Relaxed surfaces of ZnBe2Ir2 (I4/mmm)

Miller indices refer to the conventional cell with roughly a = 2.9 Å, c = 13.9 Å. A slab's termination, or an adsorbate's site, needn't be the most stable one. Unless it was free, the lattice is the bulk crystal's, which may come from another functional.

A (110) slab with O added as an adsorbate (Be16Ir16OZn8), relaxed in RPBE with the first 20 atoms held:
41
Lattice="2.0437 7.1206 0 -8.1748 0 0 0 0 20.4511" pbc="T T F"
Zn -4.087 0 5.674
Zn 0 0 5.674
Ir -6.13 1.775 5.987
Ir -2.043 1.775 5.987
Be -4.087 3.034 5.974
Be 0 3.034 5.974
Be -6.131 4.087 5.974
Be -2.044 4.087 5.974
Ir -4.088 5.345 5.987
Ir -0.001 5.345 5.987
Ir -4.087 1.763 7.95
Ir 0 1.763 7.95
Ir -6.131 5.358 7.95
Ir -2.044 5.358 7.95
Zn -6.131 0 7.969
Zn -2.044 0 7.969
Be -6.131 2.953 7.994
Be -2.043 2.953 7.994
Be -4.088 4.168 7.994
Be 0 4.168 7.994
Zn -2.06 7.097 9.95
Zn -8.167 0.017 9.964
Ir -6.11 1.799 10.046
Ir -2.058 1.783 9.964
Be -0.011 2.934 9.955
Be -4.08 2.97 9.994
Be -6.141 4.154 9.979
Be -2.038 4.185 9.964
Ir -4.108 5.326 10.038
Ir 0.007 5.347 9.977
Ir -3.969 1.644 11.912
Ir -6.221 5.428 11.937
Ir -0.052 1.742 11.957
Be -2.05 3.042 11.981
Be -0.063 4.064 11.955
Ir -2.033 5.373 11.967
Be -6.198 2.889 12.218
Be -4.04 4.128 12.211
Zn -6.132 0.027 12.262
Zn 0.01 7.094 12.285
O -5.304 3.835 13.064

A (110) slab with O added as an adsorbate (Be16Ir16OZn8), relaxed in RPBE with the first 20 atoms held:
41
Lattice="2.0437 7.1206 0 -8.1748 0 0 0 0 20.4511" pbc="T T F"
Zn -4.087 0 5.674
Zn 0 0 5.674
Ir -6.13 1.775 5.987
Ir -2.043 1.775 5.987
Be -4.087 3.034 5.974
Be 0 3.034 5.974
Be -6.131 4.087 5.974
Be -2.044 4.087 5.974
Ir -4.088 5.345 5.987
Ir -0.001 5.345 5.987
Ir -4.087 1.763 7.95
Ir 0 1.763 7.95
Ir -6.131 5.358 7.95
Ir -2.044 5.358 7.95
Zn -6.131 0 7.969
Zn -2.044 0 7.969
Be -6.131 2.953 7.994
Be -2.043 2.953 7.994
Be -4.088 4.168 7.994
Be 0 4.168 7.994
Zn -8.166 0.007 9.971
Ir -6.115 1.792 10.034
Ir -2.056 1.782 9.971
Be -0.011 2.933 9.958
Be -4.08 2.968 9.982
Be -6.138 4.152 9.982
Be -2.033 4.187 9.958
Ir -4.104 5.328 10.034
Ir 0.012 5.338 9.971
Zn -2.053 7.113 9.971
Ir -3.985 1.703 11.936
Ir -6.233 5.417 11.936
Ir -0.048 1.738 11.964
Be -2.016 3.057 11.973
Be -0.028 4.063 11.973
Ir -1.996 5.383 11.964
Zn -6.131 0 12.25
Be -6.219 2.909 12.189
Be -3.999 4.212 12.189
Zn -2.044 0 12.277
O -5.109 3.56 13.032
